Relaxed structures: P63mc CdS(0001)A on Fm-3m Na2Se(111)

4 cells of CdS(0001)A on 3 of Na2Se(111), with [2-1-10] along [1-21]; the film is strained by −0.6% and −0.6% in the plane and +0.6% along its normal. The learned potential PET-MAD placed the film on the substrate, for up to three pairs of terminations. DFT then relaxed up to 6 Å on each side of the interface, with the rest of the substrate held and the rest of the film rigid, and the same atoms of each slab alone.

The strained slab of P63mc CdS(0001)A alone (28 Cd and 28 S atoms), relaxed in r2SCAN+rVV10:
56
Lattice="0 8.2494 0 -7.1441 -4.1247 0 0 0 34.56" pbc="T T F"
Cd -5.993 -0.552 6.559
S -1.272 -0.488 6.623
S -4.496 1.374 6.622
S -1.266 3.232 6.613
Cd -6.001 3.294 6.566
Cd -2.174 5.497 6.559
S -4.721 5.494 6.678
Cd -1.187 -0.647 9.143
Cd -4.673 1.363 9.141
Cd -1.186 3.371 9.133
Cd -4.726 5.49 9.256
S -5.934 -0.676 10.034
S -5.932 3.407 10.034
S -2.319 5.487 10.034
S -2.35 1.365 10.098
Cd -5.924 -0.7 12.581
Cd -2.352 1.362 12.581
Cd -5.924 3.424 12.581
Cd -2.352 5.487 12.581
S -4.733 1.363 13.443
S -1.161 3.425 13.443
S -4.733 5.488 13.443
S -1.161 7.55 13.443
Cd -4.732 1.363 15.98
Cd -1.16 3.425 15.98
Cd -4.732 5.487 15.98
Cd -1.16 7.55 15.98
S -5.923 -0.699 16.843
S -2.351 1.363 16.843
S -5.923 3.426 16.843
S -2.351 5.488 16.843
Cd -5.924 -0.7 19.381
Cd -2.352 1.362 19.381
Cd -5.924 3.424 19.381
Cd -2.352 5.487 19.381
S -4.733 1.363 20.243
S -1.161 3.425 20.243
S -4.733 5.488 20.243
S -1.161 7.55 20.243
Cd -4.732 1.363 22.78
Cd -1.16 3.425 22.78
Cd -4.732 5.487 22.78
Cd -1.16 7.55 22.78
S -5.92 -0.704 23.567
S -5.919 3.43 23.564
S -2.357 5.487 23.563
S -2.352 1.364 23.763
Cd -5.837 -0.868 26.073
Cd -5.827 3.595 26.068
Cd -2.557 5.489 26.066
Cd -2.364 1.367 26.369
S -4.834 1.363 27.036
S -1.125 3.506 27.031
S -1.122 7.476 27.01
S -4.74 5.489 27.202
Cd -7.128 1.37 28.001

The interface (28 Cd, 30 Na, 28 S and 15 Se atoms), relaxed in r2SCAN+rVV10:
101
Lattice="0 8.2494 0 -7.1441 -4.1247 0 0 0 56" pbc="T T F"
Na -4.758 -2.748 6.725
Na -7.14 1.377 6.725
Na -2.377 1.377 6.725
Se -7.138 -1.374 7.597
Se -4.756 2.751 7.597
Se -2.375 6.876 7.597
Na -7.134 -4.118 8.619
Na -4.753 0.006 8.619
Na -2.372 4.131 8.619
Na -2.387 -1.378 10.545
Na -4.768 2.747 10.545
Na -0.005 2.747 10.545
Se -4.763 0 11.52
Se 0 0 11.52
Se -2.381 4.125 11.52
Na -4.763 -2.75 12.492
Na -2.381 1.375 12.492
Na 0 5.5 12.492
Na -4.763 0 14.437
Na 0 0 14.437
Na -2.381 4.125 14.437
Se -4.763 -2.75 15.409
Se -2.381 1.375 15.409
Se 0 5.5 15.409
Na -2.381 -1.375 16.381
Na -4.763 2.75 16.381
Na 0 2.75 16.381
Na -4.763 -2.75 18.325
Na -2.381 1.375 18.325
Na 0 5.5 18.325
Se -2.381 -1.375 19.297
Se -4.763 2.75 19.297
Se 0 2.75 19.297
Na -4.765 -0.013 20.284
Na -0.005 0.011 20.305
Na -2.383 4.138 20.308
Na -2.367 -1.349 22.239
Na -0.041 2.773 22.238
Na -4.779 2.743 22.269
Se -4.777 -0.082 23.217
Se -0.08 0.066 23.26
Se -2.336 4.197 23.269
Na -4.784 5.432 24.065
Na -7.051 1.454 24.206
Na -2.52 1.476 24.211
S -4.835 2.349 25.884
Cd -4.42 0.52 27.487
Cd -4.371 4.096 27.569
Cd -1.032 6.503 28.317
S -3.507 -1.796 28.468
Cd -0.786 2.361 28.594
S -6.754 0.374 28.77
S -6.734 4.349 28.78
S -3.172 2.277 28.98
Cd -3.351 -1.767 31.14
Cd -6.861 -3.844 31.331
Cd -6.858 0.307 31.33
Cd -3.321 2.358 31.434
S -4.493 0.295 32.169
S -0.921 2.357 32.169
S -4.493 4.42 32.169
S -0.921 6.482 32.169
Cd -4.495 0.294 34.706
Cd -0.923 2.356 34.706
Cd -4.495 4.419 34.706
Cd -0.923 6.481 34.706
S -6.876 -3.83 35.569
S -3.304 -1.768 35.569
S -6.876 0.295 35.569
S -3.304 2.357 35.569
Cd -6.874 -3.83 38.106
Cd -3.302 -1.768 38.106
Cd -6.874 0.295 38.106
Cd -3.302 2.357 38.106
S -4.493 0.295 38.969
S -0.921 2.357 38.969
S -4.493 4.42 38.969
S -0.921 6.482 38.969
Cd -4.495 0.294 41.507
Cd -0.923 2.356 41.507
Cd -4.495 4.419 41.507
Cd -0.923 6.481 41.507
S -6.876 -3.83 42.369
S -3.304 -1.768 42.369
S -6.876 0.295 42.369
S -3.304 2.357 42.369
Cd -6.883 -3.83 44.906
Cd -3.315 -1.758 44.907
Cd -6.874 0.295 44.908
Cd -3.314 2.35 44.907
S -4.501 0.297 45.71
S -0.925 2.351 45.763
S -4.507 4.421 45.759
S -0.927 6.489 45.764
Cd -4.509 0.299 48.271
Cd -1.159 2.735 48.254
Cd -4.067 4.425 48.252
Cd -1.155 6.109 48.256
S -6.837 0.296 49.246
S -3.345 -1.714 49.251
S -3.349 2.312 49.254

The strained slab of P63mc CdS(0001)A alone (28 Cd and 28 S atoms), relaxed in r2SCAN+rVV10:
56
Lattice="0 8.2494 0 -7.1441 -4.1247 0 0 0 38.4" pbc="T T F"
S -5.708 2.369 7.668
Cd -4.633 0.514 9.149
Cd -4.634 4.223 9.148
Cd -0.707 6.495 9.15
S -3.328 -1.759 9.761
Cd -0.938 2.374 10.181
S -6.888 -3.836 10.364
S -6.883 0.33 10.371
S -3.342 2.367 10.363
Cd -3.33 -1.763 12.475
Cd -6.888 -3.849 12.868
Cd -6.888 0.324 12.874
Cd -3.357 2.363 12.868
S -4.519 0.302 13.63
S -0.947 2.364 13.63
S -4.519 4.427 13.63
S -0.947 6.489 13.63
Cd -4.521 0.301 16.168
Cd -0.948 2.363 16.168
Cd -4.521 4.426 16.168
Cd -0.948 6.488 16.168
S -6.901 -3.823 17.03
S -3.329 -1.76 17.03
S -6.901 0.302 17.03
S -3.329 2.364 17.03
Cd -6.9 -3.823 19.567
Cd -3.328 -1.761 19.567
Cd -6.9 0.302 19.567
Cd -3.328 2.364 19.567
S -4.519 0.302 20.43
S -0.947 2.364 20.43
S -4.519 4.427 20.43
S -0.947 6.489 20.43
Cd -4.521 0.301 22.967
Cd -0.948 2.363 22.967
Cd -4.521 4.426 22.967
Cd -0.948 6.488 22.967
S -6.901 -3.823 23.83
S -3.329 -1.76 23.83
S -6.901 0.302 23.83
S -3.329 2.364 23.83
Cd -6.909 -3.823 26.367
Cd -3.341 -1.75 26.368
Cd -6.9 0.302 26.369
Cd -3.339 2.357 26.368
S -4.527 0.304 27.171
S -0.951 2.358 27.224
S -4.533 4.428 27.22
S -0.952 6.496 27.225
Cd -4.535 0.306 29.732
Cd -1.184 2.742 29.715
Cd -4.093 4.432 29.713
Cd -1.181 6.116 29.717
S -3.371 -1.707 30.712
S -6.862 0.303 30.707
S -3.375 2.319 30.715
